Relaxed structures from a DFT study of these cases:
- solid Y(C9H19N2)(C5Me5)2 (C9H19N2 has SMILES CCC(=NC(C)C)[N-]C(C)C); molecular crystal, 4 formula units per primitive cell
- gaseous Y(C9H19N2)(C5Me5)2 (C9H19N2 has SMILES CCC(=NC(C)C)[N-]C(C)C); 4 formula units per primitive cell

They can include metastable forms, forms that only their symmetry keeps from distorting, and reference structures, such as a clean host or a free molecule. Many lattices were held, and may come from another functional.

The crystal (YC29H49N2), relaxed in rev-vdW-DF2 with the lattice free:
{"group": "P2_1/c", "cell": {"a": 10.099, "b": 25.818, "c": 13.259, "beta": 126.9}, "sites": [["C", "4e", 0.0228, 0.2141, 0.1961], ["C", "4e", 0.0346, 0.7065, 0.0441], ["C", "4e", 0.0712, 0.1785, 0.1415], ["C", "4e", 0.0733, 0.6632, 0.4789], ["C", "4e", 0.0764, 0.6308, 0.5746], ["C", "4e", 0.0808, 0.1318, 0.6058], ["C", "4e", 0.0928, 0.1628, 0.5123], ["C", "4e", 0.1443, 0.2455, 0.3118], ["C", "4e", 0.1506, 0.5153, 0.153], ["C", "4e", 0.1525, 0.721, 0.3908], ["C", "4e", 0.1818, 0.0998, 0.425], ["C", "4e", 0.2112, 0.6903, 0.4999], ["C", "4e", 0.2141, 0.0284, 0.1997], ["C", "4e", 0.2258, 0.0138, 0.9223], ["C", "4e", 0.2441, 0.5165, 0.8797], ["C", "4e", 0.2474, 0.1685, 0.1932], ["C", "4e", 0.2526, 0.5451, 0.2738], ["C", "4e", 0.2527, 0.036, 0.3292], ["C", "4e", 0.253, 0.739, 0.8819], ["C", "4e", 0.2801, 0.5334, 0.39], ["C", "4e", 0.3482, 0.5899, 0.293], ["C", "4e", 0.3551, 0.0969, 0.5491], ["C", "4e", 0.3758, 0.6097, 0.2007], ["C", "4e", 0.3766, 0.6966, 0.6256], ["C", "4e", 0.391, 0.5712, 0.4806], ["C", "4e", 0.4335, 0.6063, 0.4207], ["C", "4e", 0.4345, 0.1472, 0.0154], ["C", "4e", 0.4712, 0.567, 0.6189], ["C", "4e", 0.4756, 0.135, 0.5537], ["H", "4e", 0.0183, 0.731, 0.9697], ["H", "4e", 0.0205, 0.1007, 0.9696], ["H", "4e", 0.024, 0.7311, 0.1064], ["H", "4e", 0.0466, 0.6177, 0.9409], ["H", "4e", 0.0567, 0.6547, 0.634], ["H", "4e", 0.0643, 0.5407, 0.0724], ["H", "4e", 0.0762, 0.0148, 0.6562], ["H", "4e", 0.084, 0.2222, 0.8242], ["H", "4e", 0.0874, 0.0134, 0.1319], ["H", "4e", 0.113, 0.1566, 0.6853], ["H", "4e", 0.1208, 0.534, 0.813], ["H", "4e", 0.1426, 0.0385, 0.8393], ["H", "4e", 0.1608, 0.6902, 0.0997], ["H", "4e", 0.1618, 0.0045, 0.9643], ["H", "4e", 0.1631, 0.0979, 0.6441], ["H", "4e", 0.1961, 0.611, 0.6394], ["H", "4e", 0.2049, 0.7308, 0.7838], ["H", "4e", 0.213, 0.2225, 0.3996], ["H", "4e", 0.2178, 0.1809, 0.567], ["H", "4e", 0.2249, 0.065, 0.1628], ["H", "4e", 0.229, 0.0042, 0.6318], ["H", "4e", 0.2379, 0.2374, 0.8037], ["H", "4e", 0.2536, 0.7017, 0.9238], ["H", "4e", 0.2569, 0.1418, 0.1334], ["H", "4e", 0.2655, 0.6046, 0.1027], ["H", "4e", 0.2663, 0.5128, 0.9715], ["H", "4e", 0.3007, 0.0004, 0.2054], ["H", "4e", 0.3083, 0.2051, 0.1975], ["H", "4e", 0.3154, 0.1322, 0.9902], ["H", "4e", 0.3216, 0.1525, 0.2895], ["H", "4e", 0.335, 0.0374, 0.9927], ["H", "4e", 0.3368, 0.5435, 0.8909], ["H", "4e", 0.3494, 0.1055, 0.6275], ["H", "4e", 0.3671, 0.7253, 0.6833], ["H", "4e", 0.3824, 0.0501, 0.3932], ["H", "4e", 0.3834, 0.7492, 0.4329], ["H", "4e", 0.3837, 0.5713, 0.6425], ["H", "4e", 0.4013, 0.6328, 0.8546], ["H", "4e", 0.4035, 0.0572, 0.5649], ["H", "4e", 0.4105, 0.651, 0.2148], ["H", "4e", 0.4107, 0.1605, 0.9271], ["H", "4e", 0.4236, 0.6606, 0.6807], ["H", "4e", 0.4312, 0.0963, 0.8271], ["H", "4e", 0.4315, 0.1752, 0.5406], ["H", "4e", 0.4657, 0.1815, 0.0755], ["H", "4e", 0.4701, 0.0286, 0.8458], ["H", "4e", 0.4714, 0.7114, 0.6167], ["H", "4e", 0.4777, 0.5881, 0.2104], ["H", "4e", 0.491, 0.1267, 0.4798], ["N", "4e", 0.0646, 0.131, 0.4098], ["N", "4e", 0.1392, 0.0739, 0.3216], ["Y", "4e", 0.1098, 0.622, 0.3105]]}

A free molecule (29 C, 49 H, 2 N and 1 Y atoms), relaxed in rev-vdW-DF2:
81
pbc="F F F"
H 4.44 3.051 1.169
H 3.685 1.566 1.796
H 4.054 1.708 0.067
H 0.053 3.33 4.07
H -1.208 2.818 2.92
H 0.16 3.795 2.352
H 0.714 -0.337 3.576
H -0.925 0.351 3.445
H 0.171 0.898 4.738
H 2.238 0.117 -2.942
H 2.132 1.495 -4.066
H 0.644 0.751 -3.429
H 0.934 4.027 -1.57
H -0.002 3.128 -2.778
H 1.585 3.81 -3.218
H 0.381 -4.08 2.765
H -1.188 -3.405 2.301
H -0.04 -2.422 3.229
H -0.433 -5.151 -0.363
H -1.309 -4.111 -1.495
H -1.773 -4.154 0.22
H 3.6 -1.878 1.941
H 2.243 -1.803 3.077
H 2.71 -0.36 2.149
H 1.634 -3.713 -2.811
H 1.428 -1.993 -3.186
H 0.009 -3.036 -2.986
H 4.134 -1.718 -0.408
H 3.372 -0.166 -0.795
H 3.395 -1.475 -1.999
H -3.087 1.001 -3.614
H -1.531 0.168 -3.716
H -1.598 1.855 -3.167
H -1.366 2.992 0.227
H -3.112 3.197 -0.034
H -2.006 3.152 -1.42
H -3.79 -1.736 -2.98
H -3.149 -2.963 -1.874
H -2.076 -2.168 -3.046
H -4.331 0.968 1.933
H -2.78 1.788 2.194
H -2.996 0.096 2.7
H -4.654 -1.833 1.029
H -3.113 -2.233 1.8
H -3.57 -3.012 0.27
H 2.028 3.472 1.587
H 2.384 3.603 -0.127
H 1.709 1.858 3.029
H 2.752 2.223 -1.764
N 0.529 1.253 1.37
N 1.029 1.39 -0.844
C 3.701 2.266 0.947
C -0.128 2.985 3.039
C 0.124 0.581 3.685
C 1.678 1.031 -3.176
C 1.016 3.322 -2.41
C -0.121 -3.159 2.415
C -0.918 -4.163 -0.47
C 2.591 -1.454 2.095
C 1.015 -2.823 -2.594
C 3.276 -1.255 -0.929
C -2.109 0.884 -3.11
C -2.204 2.711 -0.433
C -2.919 -2.003 -2.353
C -3.233 0.828 1.911
C -3.592 -2.062 0.821
C 2.317 2.888 0.704
C 0.646 1.683 2.763
C 1.69 2.003 -1.996
C 1.251 1.841 0.401
C 0.479 -2.667 1.129
C 0.072 -3.075 -0.178
C 1.672 -1.894 0.994
C 0.99 -2.521 -1.122
C 1.986 -1.803 -0.393
C -2.296 0.417 -1.697
C -2.387 1.224 -0.524
C -2.65 -0.922 -1.348
C -2.79 0.378 0.551
C -2.955 -0.945 0.047
Y -0.313 -0.408 -0.094
